Relaxed structures from a DFT study of interstitial F at the Σ5 (310)[001] symmetric tilt grain boundary in θ-CuAl2

They can include metastable forms and reference structures, such as a clean host or a free molecule. Learned potentials proposed many of the starting structures, and made any amorphous part.

A periodic cell (Al112Cu56F), relaxed in r2SCAN with the first 28 atoms held:
169
Lattice="9.5995 0 0 -2.3999 9.4891 0 0 0 26.7024" pbc="T T T"
Cu 1.197 1.057 0
Cu 3.603 1.057 0
Cu 5.996 1.057 0
Cu 8.403 1.057 0
Al 0 3.394 0
Al 4.8 3.394 0
Al 2.4 5.23 0
Al 7.2 5.23 0
Al 0 6.384 0
Al 4.8 6.384 0
Al 2.4 8.301 0
Al 7.2 8.301 0
Al 0 8.804 1.514
Al 4.8 8.804 1.514
Al 2.4 2.554 1.641
Al 7.2 2.554 1.641
Cu -1.173 4.744 1.987
Cu 1.174 4.744 1.987
Cu 3.627 4.744 1.987
Cu 5.973 4.744 1.987
Cu -1.173 4.744 24.716
Cu 1.174 4.744 24.716
Cu 3.627 4.744 24.716
Cu 5.973 4.744 24.716
Al 2.4 2.554 25.062
Al 7.2 2.554 25.062
Al 0 8.804 25.188
Al 4.8 8.804 25.188
Al 0.001 0.734 2.239
Al 4.801 0.735 2.239
Al 2.399 6.951 2.271
Al 7.2 6.951 2.272
Al -0.006 3.119 3.513
Al 4.798 3.118 3.515
Al -0.002 6.313 3.607
Al 4.799 6.314 3.607
Cu -1.197 8.572 3.781
Cu 1.193 8.574 3.783
Cu 3.6 8.572 3.781
Cu 5.993 8.573 3.782
Al 2.398 1.318 4.071
Al 7.2 1.316 4.079
Al 2.396 4.507 4.211
Al 7.198 4.513 4.211
Al 7.186 6.949 5.367
Al 2.385 6.95 5.363
Al -0.005 0.61 5.452
Al 4.795 0.612 5.452
Cu 1.193 2.844 5.72
Cu 3.591 2.844 5.723
Cu 8.391 2.849 5.726
Cu 5.995 2.851 5.725
Al -0.012 5.092 5.992
Al 4.785 5.095 5.992
Al -0.016 8.311 6.04
Al 4.79 8.304 6.032
Al 2.384 1.223 7.294
Al 7.184 1.214 7.27
Al 2.385 4.435 7.321
Al 7.183 4.431 7.342
Cu -1.22 6.679 7.602
Cu 1.176 6.68 7.591
Cu 3.578 6.686 7.587
Cu 5.977 6.681 7.6
Al 2.367 8.914 7.874
Al 7.188 8.915 7.869
Al -0.012 2.572 7.952
Al 4.782 2.574 7.954
Al -0.036 5.018 9.108
Al 4.781 5.022 9.107
Al 4.775 8.202 9.241
Al -0.028 8.198 9.252
Cu 5.985 0.94 9.516
Cu 8.366 0.941 9.518
Cu 1.174 0.956 9.557
Cu 3.573 0.957 9.557
Al 2.374 3.224 9.7
Al 7.172 3.216 9.716
Al 2.377 6.417 9.799
Al 7.172 6.4 9.818
Al -0.095 2.573 11.024
Al 4.84 2.568 11.025
Al 2.395 8.794 11.101
Al 7.143 8.789 11.101
Cu 1.181 4.804 11.292
Cu 3.561 4.798 11.293
Cu 6.001 4.772 11.369
Cu 8.339 4.776 11.367
Al 2.372 0.485 11.728
Al -0.037 6.948 11.697
Al 4.78 6.949 11.678
Al 7.17 0.664 11.795
F 2.375 2.152 12.5
Al 0.036 4.177 13.319
Al 4.702 4.174 13.319
Al 2.361 6.018 13.305
Al -0.18 1.164 13.359
Al 4.921 1.151 13.363
Al 7.17 3.127 13.384
Al 7.171 6.09 13.354
Cu 1.183 8.435 13.351
Cu 3.567 8.37 13.357
Cu 5.962 8.393 13.354
Cu -1.244 8.451 13.35
Al 2.362 2.889 14.157
Al 7.169 0.62 14.907
Al -0.039 6.911 14.982
Al 4.775 6.908 15.005
Al 2.369 0.4 15.057
Cu 5.992 4.697 15.302
Cu 8.345 4.704 15.303
Cu 1.181 4.746 15.369
Cu 3.555 4.737 15.367
Al 2.396 8.701 15.633
Al 7.134 8.696 15.63
Al -0.022 2.507 15.659
Al 4.757 2.502 15.659
Al 2.375 6.348 16.897
Al 7.171 6.318 16.869
Al 7.168 3.175 16.978
Al 2.368 3.154 17.051
Cu 1.162 0.88 17.216
Cu 3.576 0.884 17.219
Cu 5.976 0.905 17.165
Cu 8.361 0.903 17.162
Al 4.772 8.153 17.448
Al -0.026 8.138 17.45
Al -0.039 4.963 17.579
Al 4.782 4.969 17.575
Al -0.024 2.532 18.756
Al 4.783 2.535 18.754
Al 2.38 8.855 18.847
Al 7.16 8.853 18.846
Cu -1.223 6.628 19.096
Cu 1.174 6.626 19.106
Cu 3.58 6.632 19.105
Cu 5.976 6.624 19.094
Al 7.178 1.177 19.427
Al 2.384 4.403 19.394
Al 7.184 4.384 19.364
Al 2.378 1.167 19.454
Al -0.025 5.056 20.715
Al 4.787 5.061 20.714
Al -0.012 8.254 20.67
Al 4.79 8.266 20.657
Cu 1.19 2.817 20.986
Cu 3.589 2.815 20.985
Cu 5.99 2.817 20.983
Cu 8.386 2.811 20.982
Al -0.006 0.58 21.25
Al 4.794 0.582 21.251
Al 2.389 6.919 21.337
Al 7.182 6.918 21.333
Al 2.399 4.485 22.495
Al 7.196 4.483 22.495
Al 2.392 1.292 22.634
Al 7.193 1.293 22.635
Cu -1.199 8.55 22.922
Cu 1.194 8.552 22.924
Cu 3.602 8.553 22.917
Cu 5.993 8.552 22.921
Al -0.001 6.296 23.089
Al 4.8 6.296 23.086
Al -0.004 3.111 23.196
Al 4.796 3.111 23.196
Al 2.4 6.944 24.436
Al 7.197 6.942 24.435
Al 0.001 0.723 24.459
Al 4.802 0.721 24.461

A periodic cell (Al112Cu56F), relaxed in r2SCAN with the first 28 atoms held:
169
Lattice="9.5995 0 0 -2.3999 9.4891 0 0 0 26.7024" pbc="T T T"
Cu 1.197 1.057 0
Cu 3.603 1.057 0
Cu 5.996 1.057 0
Cu 8.403 1.057 0
Al 0 3.394 0
Al 4.8 3.394 0
Al 2.4 5.23 0
Al 7.2 5.23 0
Al 0 6.384 0
Al 4.8 6.384 0
Al 2.4 8.301 0
Al 7.2 8.301 0
Al 0 8.804 1.514
Al 4.8 8.804 1.514
Al 2.4 2.554 1.641
Al 7.2 2.554 1.641
Cu -1.173 4.744 1.987
Cu 1.174 4.744 1.987
Cu 3.627 4.744 1.987
Cu 5.973 4.744 1.987
Cu -1.173 4.744 24.716
Cu 1.174 4.744 24.716
Cu 3.627 4.744 24.716
Cu 5.973 4.744 24.716
Al 2.4 2.554 25.062
Al 7.2 2.554 25.062
Al 0 8.804 25.188
Al 4.8 8.804 25.188
Al 0 0.732 2.243
Al 4.799 0.727 2.242
Al 2.4 6.947 2.27
Al 7.199 6.946 2.271
Al -0.005 3.115 3.514
Al 4.796 3.115 3.514
Al -0.003 6.3 3.617
Al 4.798 6.303 3.613
Cu -1.198 8.561 3.784
Cu 1.193 8.559 3.782
Cu 3.601 8.559 3.782
Cu 5.992 8.562 3.784
Al 2.4 1.305 4.07
Al 7.195 1.306 4.07
Al 2.396 4.494 4.213
Al 7.199 4.489 4.208
Al 4.795 0.599 5.444
Al 2.388 6.934 5.375
Al 7.185 6.929 5.359
Al -0.007 0.593 5.451
Cu 1.191 2.823 5.73
Cu 3.591 2.826 5.726
Cu 5.993 2.831 5.724
Cu 8.389 2.824 5.728
Al -0.011 5.069 6
Al 4.782 5.073 5.995
Al -0.013 8.279 6.039
Al 4.789 8.284 6.041
Al 2.38 1.192 7.284
Al 7.182 1.198 7.288
Al 2.388 4.386 7.32
Al 7.181 4.398 7.341
Cu -1.231 6.643 7.587
Cu 5.985 6.642 7.587
Cu 1.168 6.664 7.614
Cu 3.588 6.666 7.611
Al 2.377 8.902 7.841
Al 7.173 8.897 7.86
Al 4.786 2.55 7.964
Al -0.024 2.565 7.967
Al 4.829 4.987 9.148
Al -0.085 5 9.151
Al 4.874 8.178 9.249
Al -0.129 8.176 9.254
Cu 1.167 0.936 9.545
Cu 3.56 0.905 9.533
Cu 5.985 0.903 9.538
Cu 8.375 0.936 9.551
Al 2.375 5.989 9.645
Al 2.382 3.153 9.728
Al 7.165 3.167 9.728
Al 7.17 6.354 9.834
F 2.384 7.495 10.571
Al -0.029 2.521 11.091
Al 4.767 2.512 11.094
Al 7.171 8.765 11.114
Al 2.362 9.109 11.27
Cu 1.184 4.718 11.39
Cu 3.556 4.71 11.397
Cu 6.005 4.688 11.393
Cu 8.331 4.696 11.384
Al 2.329 0.682 11.845
Al 7.209 0.663 11.836
Al -0.171 6.911 11.76
Al 4.915 6.905 11.76
Al -0.036 1.191 13.377
Al 4.768 1.228 13.443
Al 2.36 3.11 13.368
Al 7.174 3.092 13.374
Al 4.771 4.237 13.388
Al -0.038 4.258 13.376
Al 2.364 6.091 13.367
Al 7.168 6.084 13.392
Cu -1.244 8.445 13.396
Cu 1.162 8.431 13.374
Cu 3.571 8.428 13.372
Cu 5.979 8.442 13.396
Al 2.369 0.691 14.89
Al 7.167 0.68 14.895
Al -0.032 6.932 15.008
Al 4.762 6.938 15.013
Cu 1.194 4.749 15.357
Cu 8.337 4.743 15.363
Cu 3.536 4.756 15.361
Cu 5.994 4.756 15.37
Al -0.027 2.548 15.648
Al 2.366 8.764 15.621
Al 7.17 8.761 15.63
Al 4.767 2.574 15.698
Al 2.369 6.377 16.89
Al 7.173 6.37 16.898
Al 2.36 3.192 16.995
Al 7.174 3.188 16.997
Cu 1.177 0.927 17.156
Cu 3.565 0.929 17.169
Cu 5.976 0.93 17.165
Cu 8.367 0.93 17.159
Al -0.027 8.183 17.449
Al 4.774 8.185 17.45
Al -0.028 4.993 17.587
Al 4.765 4.998 17.592
Al -0.017 2.556 18.745
Al 4.782 2.561 18.749
Al 2.372 8.895 18.834
Al 7.174 8.894 18.832
Cu -1.221 6.662 19.105
Cu 1.175 6.659 19.102
Cu 3.577 6.664 19.103
Cu 5.975 6.659 19.104
Al 2.38 1.203 19.421
Al 7.181 1.204 19.419
Al 2.386 4.416 19.37
Al 7.186 4.415 19.369
Al -0.017 5.077 20.711
Al 4.782 5.077 20.71
Al -0.012 8.292 20.661
Al 4.786 8.293 20.661
Cu 1.192 2.835 20.979
Cu 3.59 2.831 20.979
Cu 5.993 2.836 20.98
Cu 8.39 2.83 20.977
Al -0.002 0.598 21.249
Al 4.796 0.6 21.252
Al 2.386 6.938 21.335
Al 7.186 6.938 21.336
Al 2.398 4.499 22.491
Al 7.196 4.498 22.492
Al 2.394 1.307 22.63
Al 7.194 1.307 22.631
Cu -1.198 8.563 22.918
Cu 1.193 8.564 22.921
Cu 3.602 8.563 22.919
Cu 5.993 8.565 22.92
Al 0 6.305 23.088
Al 4.8 6.305 23.088
Al -0.004 3.116 23.19
Al 4.795 3.116 23.19
Al 2.399 6.947 24.432
Al 7.2 6.947 24.432
Al 0.001 0.729 24.46
Al 4.801 0.728 24.459

A periodic cell (Al112Cu56F), relaxed in r2SCAN with the first 28 atoms held:
169
Lattice="9.5995 0 0 -2.3999 9.4891 0 0 0 26.7024" pbc="T T T"
Cu 1.197 1.057 0
Cu 3.603 1.057 0
Cu 5.996 1.057 0
Cu 8.403 1.057 0
Al 0 3.394 0
Al 4.8 3.394 0
Al 2.4 5.23 0
Al 7.2 5.23 0
Al 0 6.384 0
Al 4.8 6.384 0
Al 2.4 8.301 0
Al 7.2 8.301 0
Al 0 8.804 1.514
Al 4.8 8.804 1.514
Al 2.4 2.554 1.641
Al 7.2 2.554 1.641
Cu -1.173 4.744 1.987
Cu 1.174 4.744 1.987
Cu 3.627 4.744 1.987
Cu 5.973 4.744 1.987
Cu -1.173 4.744 24.716
Cu 1.174 4.744 24.716
Cu 3.627 4.744 24.716
Cu 5.973 4.744 24.716
Al 2.4 2.554 25.062
Al 7.2 2.554 25.062
Al 0 8.804 25.188
Al 4.8 8.804 25.188
Al 0.004 0.729 2.243
Al 4.798 0.727 2.244
Al 2.401 6.945 2.275
Al 7.198 6.945 2.274
Al -0.004 3.115 3.514
Al 4.794 3.112 3.512
Al -0.001 6.301 3.611
Al 4.797 6.301 3.619
Cu -1.198 8.557 3.784
Cu 1.192 8.56 3.786
Cu 3.6 8.562 3.787
Cu 5.993 8.562 3.785
Al 2.396 1.304 4.07
Al 7.197 1.306 4.069
Al 2.397 4.494 4.212
Al 7.197 4.491 4.211
Al 2.395 6.93 5.373
Al 7.179 6.93 5.372
Al -0.005 0.585 5.467
Al 4.79 0.586 5.468
Cu 1.193 2.824 5.728
Cu 3.589 2.824 5.729
Cu 5.989 2.825 5.721
Cu 8.389 2.82 5.725
Al -0.015 5.06 5.984
Al 4.784 5.068 6.003
Al -0.014 8.283 6.039
Al 4.79 8.282 6.036
Al 2.383 1.195 7.287
Al 7.179 1.211 7.283
Al 2.38 4.4 7.336
Al 7.186 4.397 7.338
Cu -1.211 6.64 7.582
Cu 1.169 6.638 7.585
Cu 3.571 6.635 7.624
Cu 5.986 6.631 7.622
Al 2.329 8.88 7.895
Al 7.228 8.88 7.892
Al -0.025 2.543 7.962
Al 4.788 2.534 7.959
Al 4.781 8.339 8.944
Al 4.773 4.947 9.124
Al -0.03 4.959 9.121
Al -0.029 8.171 9.264
Cu 1.186 0.946 9.55
Cu 3.558 0.939 9.551
Cu 5.97 0.919 9.576
Cu 8.377 0.926 9.575
Al 2.367 3.191 9.733
Al 7.175 3.176 9.735
Al 2.269 6.331 9.814
Al 7.277 6.343 9.814
F 4.772 7.556 10.549
Al -0.028 2.525 11.095
Al 4.768 2.527 11.067
Al 2.248 8.784 11.131
Al 7.288 8.793 11.129
Cu 1.188 4.717 11.382
Cu 3.535 4.726 11.372
Cu 6.001 4.73 11.372
Cu 8.346 4.719 11.375
Al -0.029 6.932 11.733
Al 2.366 0.729 11.86
Al 7.173 0.733 11.867
Al 4.76 6.74 12.127
Al -0.025 1.195 13.382
Al 4.759 1.196 13.377
Al 2.329 3.108 13.373
Al 7.199 3.107 13.367
Al 4.765 4.117 13.36
Al -0.038 4.285 13.372
Al 2.331 6.102 13.364
Al 7.192 6.101 13.363
Cu -1.229 8.44 13.391
Cu 1.161 8.444 13.392
Cu 3.554 8.465 13.378
Cu 5.979 8.461 13.377
Al 2.365 0.689 14.895
Al 7.172 0.697 14.894
Al -0.033 6.942 15.018
Al 4.763 6.963 15.058
Cu 3.543 4.752 15.332
Cu 5.985 4.754 15.333
Cu 1.194 4.753 15.356
Cu 8.333 4.752 15.356
Al -0.032 2.554 15.644
Al 2.374 8.77 15.625
Al 7.159 8.769 15.626
Al 4.767 2.548 15.662
Al 2.373 6.372 16.884
Al 7.166 6.372 16.884
Al 2.369 3.195 16.982
Al 7.164 3.198 16.988
Cu 1.174 0.933 17.157
Cu 3.565 0.931 17.16
Cu 5.976 0.937 17.163
Cu 8.368 0.942 17.166
Al -0.026 8.19 17.453
Al 4.774 8.207 17.474
Al -0.032 4.998 17.583
Al 4.769 4.996 17.574
Al -0.016 2.567 18.743
Al 4.783 2.564 18.744
Al 2.37 8.899 18.835
Al 7.174 8.902 18.835
Cu -1.223 6.666 19.099
Cu 1.175 6.66 19.099
Cu 3.576 6.662 19.099
Cu 5.975 6.658 19.098
Al 2.38 1.205 19.416
Al 7.181 1.207 19.421
Al 2.384 4.416 19.364
Al 7.184 4.417 19.367
Al -0.017 5.079 20.706
Al 4.781 5.08 20.707
Al -0.012 8.295 20.658
Al 4.787 8.292 20.659
Cu 1.193 2.837 20.977
Cu 3.59 2.833 20.974
Cu 5.992 2.838 20.978
Cu 8.39 2.834 20.977
Al -0.004 0.602 21.25
Al 4.796 0.602 21.25
Al 2.385 6.937 21.333
Al 7.186 6.939 21.332
Al 2.398 4.5 22.49
Al 7.199 4.501 22.491
Al 2.395 1.308 22.626
Al 7.194 1.308 22.628
Cu -1.197 8.564 22.917
Cu 1.193 8.565 22.919
Cu 3.602 8.563 22.918
Cu 5.993 8.565 22.92
Al 0.001 6.305 23.087
Al 4.8 6.305 23.086
Al -0.003 3.117 23.189
Al 4.796 3.116 23.189
Al 2.397 6.947 24.432
Al 7.2 6.947 24.43
Al 0.003 0.728 24.46
Al 4.8 0.73 24.459

A periodic cell (Al112Cu56F), relaxed in r2SCAN with the first 28 atoms held:
169
Lattice="9.5995 0 0 -2.3999 9.4891 0 0 0 26.7024" pbc="T T T"
Cu 1.197 1.057 0
Cu 3.603 1.057 0
Cu 5.996 1.057 0
Cu 8.403 1.057 0
Al 0 3.394 0
Al 4.8 3.394 0
Al 2.4 5.23 0
Al 7.2 5.23 0
Al 0 6.384 0
Al 4.8 6.384 0
Al 2.4 8.301 0
Al 7.2 8.301 0
Al 0 8.804 1.514
Al 4.8 8.804 1.514
Al 2.4 2.554 1.641
Al 7.2 2.554 1.641
Cu -1.173 4.744 1.987
Cu 1.174 4.744 1.987
Cu 3.627 4.744 1.987
Cu 5.973 4.744 1.987
Cu -1.173 4.744 24.716
Cu 1.174 4.744 24.716
Cu 3.627 4.744 24.716
Cu 5.973 4.744 24.716
Al 2.4 2.554 25.062
Al 7.2 2.554 25.062
Al 0 8.804 25.188
Al 4.8 8.804 25.188
Al 0.003 0.73 2.24
Al 4.8 0.732 2.24
Al 2.402 6.948 2.27
Al 7.204 6.947 2.269
Al -0.002 3.114 3.509
Al 4.798 3.115 3.51
Al -0.001 6.309 3.605
Al 4.8 6.309 3.604
Cu -1.196 8.564 3.781
Cu 1.197 8.567 3.776
Cu 3.605 8.567 3.779
Cu 5.995 8.566 3.778
Al 2.402 1.308 4.071
Al 7.202 1.309 4.069
Al 2.4 4.497 4.206
Al 7.2 4.499 4.207
Al 4.796 0.603 5.444
Al 2.393 6.945 5.354
Al 7.191 6.939 5.36
Al -0.002 0.597 5.45
Cu 1.197 2.834 5.722
Cu 3.596 2.835 5.722
Cu 5.998 2.836 5.722
Cu 8.394 2.831 5.72
Al -0.017 5.076 5.981
Al 4.793 5.081 5.981
Al -0.008 8.294 6.032
Al 4.795 8.301 6.033
Al 2.392 1.199 7.276
Al 7.187 1.205 7.281
Al 2.39 4.426 7.315
Al 7.19 4.413 7.333
Cu -1.215 6.658 7.593
Cu 1.178 6.66 7.568
Cu 3.584 6.67 7.576
Cu 5.982 6.663 7.589
Al -0.011 2.55 7.949
Al 2.383 8.897 7.86
Al 7.19 8.89 7.864
Al 4.791 2.554 7.952
Al -0.047 4.992 9.099
Al 4.775 5.005 9.084
Al -0.017 8.181 9.241
Al 4.779 8.195 9.223
Cu 1.193 0.924 9.541
Cu 3.585 0.927 9.525
Cu 8.383 0.925 9.524
Cu 5.986 0.936 9.55
Al 2.362 3.189 9.685
Al 7.169 3.193 9.715
Al 2.352 6.377 9.76
Al 7.182 6.387 9.803
Al -0.049 2.527 11.042
Al 4.763 2.596 11.043
Al 2.404 8.711 11.049
Al 7.215 8.756 11.086
Cu 1.147 4.786 11.304
Cu 3.533 4.807 11.271
Cu 5.991 4.783 11.316
Cu 8.325 4.731 11.377
Al -0.032 6.941 11.672
Al 4.802 6.992 11.655
Al 2.425 0.602 11.792
Al 7.258 0.62 11.773
Al 2.358 3.127 12.734
Al 4.948 1.078 13.144
Al 7.06 3.173 13.3
Al 4.717 4.631 13.326
Al 7.197 6.104 13.344
Cu -1.219 8.385 13.337
Cu 1.207 8.404 13.347
Cu 6.001 8.46 13.349
Al 0.077 1.184 13.361
Al -0.018 4.114 13.351
Al 2.322 6.073 13.358
Cu 3.598 8.396 13.355
F 4.082 1.995 14.421
Al 7.228 0.712 14.855
Al -0.015 6.889 15.009
Al 4.809 6.978 15.037
Al 2.309 0.242 15.082
Cu 1.198 4.724 15.337
Cu 5.991 4.712 15.322
Cu 8.347 4.74 15.317
Cu 3.54 4.824 15.404
Al -0.028 2.519 15.649
Al 2.428 8.705 15.633
Al 7.076 8.688 15.647
Al 4.752 2.707 15.969
Al 7.152 6.318 16.901
Al 2.345 6.368 16.922
Al 2.309 3.199 17.03
Al 7.22 3.188 16.988
Cu 5.966 0.921 17.131
Cu 1.158 0.906 17.18
Cu 3.551 0.89 17.202
Cu 8.36 0.916 17.167
Al -0.041 8.14 17.473
Al 4.759 8.19 17.495
Al -0.04 4.982 17.576
Al 4.756 5.009 17.616
Al -0.028 2.543 18.754
Al 4.768 2.543 18.778
Al 2.356 8.876 18.841
Al 7.157 8.875 18.848
Cu -1.238 6.649 19.108
Cu 1.157 6.639 19.122
Cu 5.959 6.642 19.116
Cu 3.56 6.654 19.13
Al 2.366 1.184 19.442
Al 7.164 1.19 19.415
Al 2.366 4.406 19.392
Al 7.177 4.403 19.37
Al -0.035 5.063 20.719
Al 4.77 5.07 20.729
Al -0.024 8.273 20.675
Al 4.776 8.287 20.669
Cu 1.178 2.823 20.99
Cu 3.578 2.822 20.988
Cu 5.984 2.826 20.98
Cu 8.378 2.818 20.983
Al -0.012 0.589 21.255
Al 4.787 0.589 21.256
Al 7.172 6.931 21.34
Al 2.375 6.928 21.353
Al 2.391 4.489 22.497
Al 7.194 4.494 22.493
Al 2.385 1.297 22.635
Al 7.184 1.299 22.632
Cu -1.204 8.556 22.926
Cu 1.187 8.559 22.93
Cu 3.596 8.558 22.922
Cu 5.988 8.561 22.924
Al -0.003 6.301 23.089
Al 4.797 6.304 23.095
Al -0.012 3.112 23.197
Al 4.794 3.114 23.193
Al 2.399 6.944 24.436
Al 7.193 6.944 24.434
Al 0.001 0.725 24.463
Al 4.801 0.726 24.462

A periodic cell (Al112Cu56F), relaxed in r2SCAN with the first 28 atoms held:
169
Lattice="9.5995 0 0 -2.3999 9.4891 0 0 0 26.7024" pbc="T T T"
Cu 1.197 1.057 0
Cu 3.603 1.057 0
Cu 5.996 1.057 0
Cu 8.403 1.057 0
Al 0 3.394 0
Al 4.8 3.394 0
Al 2.4 5.23 0
Al 7.2 5.23 0
Al 0 6.384 0
Al 4.8 6.384 0
Al 2.4 8.301 0
Al 7.2 8.301 0
Al 0 8.804 1.514
Al 4.8 8.804 1.514
Al 2.4 2.554 1.641
Al 7.2 2.554 1.641
Cu -1.173 4.744 1.987
Cu 1.174 4.744 1.987
Cu 3.627 4.744 1.987
Cu 5.973 4.744 1.987
Cu -1.173 4.744 24.716
Cu 1.174 4.744 24.716
Cu 3.627 4.744 24.716
Cu 5.973 4.744 24.716
Al 2.4 2.554 25.062
Al 7.2 2.554 25.062
Al 0 8.804 25.188
Al 4.8 8.804 25.188
Al 0.002 0.736 2.239
Al 4.802 0.736 2.239
Al 2.403 6.949 2.273
Al 7.202 6.951 2.27
Al 0.001 3.12 3.512
Al 4.799 3.119 3.511
Al -0.001 6.312 3.608
Al 4.801 6.313 3.608
Cu -1.194 8.573 3.782
Cu 1.197 8.572 3.78
Cu 3.606 8.574 3.78
Cu 5.998 8.573 3.782
Al 2.405 1.317 4.073
Al 7.206 1.318 4.075
Al 2.402 4.508 4.21
Al 7.203 4.512 4.209
Al 4.801 0.613 5.449
Al 2.396 6.951 5.363
Al 7.198 6.951 5.365
Al 0.001 0.61 5.452
Cu 1.201 2.845 5.721
Cu 3.599 2.847 5.723
Cu 6.002 2.851 5.721
Cu 8.399 2.85 5.722
Al -0.004 5.09 5.994
Al 4.797 5.093 5.991
Al -0.002 8.309 6.038
Al 4.796 8.311 6.038
Al 2.391 1.219 7.281
Al 7.198 1.224 7.277
Al 2.393 4.431 7.33
Al 7.2 4.433 7.332
Cu -1.209 6.682 7.594
Cu 1.19 6.678 7.595
Cu 3.594 6.677 7.59
Cu 5.994 6.676 7.595
Al 4.792 2.582 7.946
Al 2.387 8.918 7.86
Al 7.191 8.921 7.87
Al -0.005 2.582 7.955
Al -0.023 5.018 9.11
Al 4.795 5.021 9.122
Al -0.016 8.22 9.22
Al 4.788 8.242 9.196
Cu 3.576 0.95 9.535
Cu 1.187 0.959 9.548
Cu 5.995 0.968 9.527
Cu 8.39 0.974 9.532
Al 2.383 3.211 9.712
Al 7.199 3.224 9.725
Al 2.401 6.403 9.793
Al 7.186 6.394 9.814
Al 4.78 2.578 10.984
Al -0.015 2.565 11.125
Al 2.376 8.812 11.055
Al 7.174 8.806 11.093
Cu 1.207 4.754 11.302
Cu 3.59 4.767 11.355
Cu 6.005 4.776 11.382
Cu 8.351 4.76 11.364
Al -0.129 7.012 11.642
Al 4.864 7.022 11.575
Al 2.352 0.743 11.827
Al 7.224 0.809 11.798
Al 2.348 6.452 12.717
Cu 3.608 8.67 13.24
Al 4.727 1.236 13.307
Al 4.815 3.924 13.339
Cu 5.977 8.423 13.336
Cu 1.167 8.515 13.33
Al -0.015 1.167 13.363
Al 2.258 3.159 13.381
Al 7.397 3.158 13.394
Al 0.049 4.664 13.377
Al 7.118 6.098 13.364
Cu -1.233 8.434 13.368
F 3.405 6.238 14.182
Al 2.352 0.691 14.889
Al 7.189 0.68 14.893
Al 0.057 6.956 15.025
Al 4.925 6.951 15.023
Cu 5.985 4.694 15.317
Cu 3.539 4.438 15.449
Cu 8.341 4.724 15.372
Cu 1.173 4.649 15.474
Al -0.062 2.495 15.622
Al 7.183 8.739 15.611
Al 2.36 8.773 15.589
Al 4.824 2.412 15.67
Al 2.326 6.316 16.929
Al 7.166 6.343 16.884
Al 7.164 3.15 16.992
Al 2.324 3.091 17.073
Cu 1.155 0.868 17.171
Cu 3.552 0.87 17.173
Cu 5.973 0.87 17.195
Cu 8.353 0.885 17.169
Al 4.731 8.126 17.419
Al -0.046 8.14 17.465
Al -0.074 4.945 17.632
Al 4.774 4.986 17.562
Al 4.773 2.532 18.738
Al -0.04 2.495 18.76
Al 2.358 8.847 18.845
Al 7.145 8.858 18.844
Cu -1.247 6.633 19.117
Cu 1.152 6.622 19.126
Cu 3.559 6.623 19.11
Cu 5.953 6.632 19.094
Al 2.37 1.172 19.427
Al 7.169 1.157 19.438
Al 2.368 4.393 19.398
Al 7.167 4.39 19.367
Al -0.04 5.05 20.727
Al 4.772 5.057 20.718
Al -0.028 8.26 20.669
Al 4.777 8.255 20.669
Cu 1.18 2.81 20.99
Cu 3.582 2.805 20.977
Cu 5.981 2.814 20.978
Cu 8.376 2.805 20.984
Al 4.789 0.579 21.25
Al -0.016 0.582 21.258
Al 2.373 6.917 21.345
Al 7.167 6.916 21.34
Al 2.394 4.476 22.495
Al 7.192 4.479 22.494
Al 2.387 1.291 22.636
Al 7.184 1.293 22.64
Cu 3.594 8.549 22.919
Cu -1.206 8.55 22.92
Cu 1.185 8.554 22.923
Cu 5.987 8.55 22.925
Al -0.006 6.298 23.093
Al 4.796 6.296 23.088
Al -0.013 3.105 23.198
Al 4.792 3.108 23.193
Al 2.394 6.942 24.435
Al 7.193 6.942 24.436
Al -0.003 0.719 24.462
Al 4.799 0.721 24.46
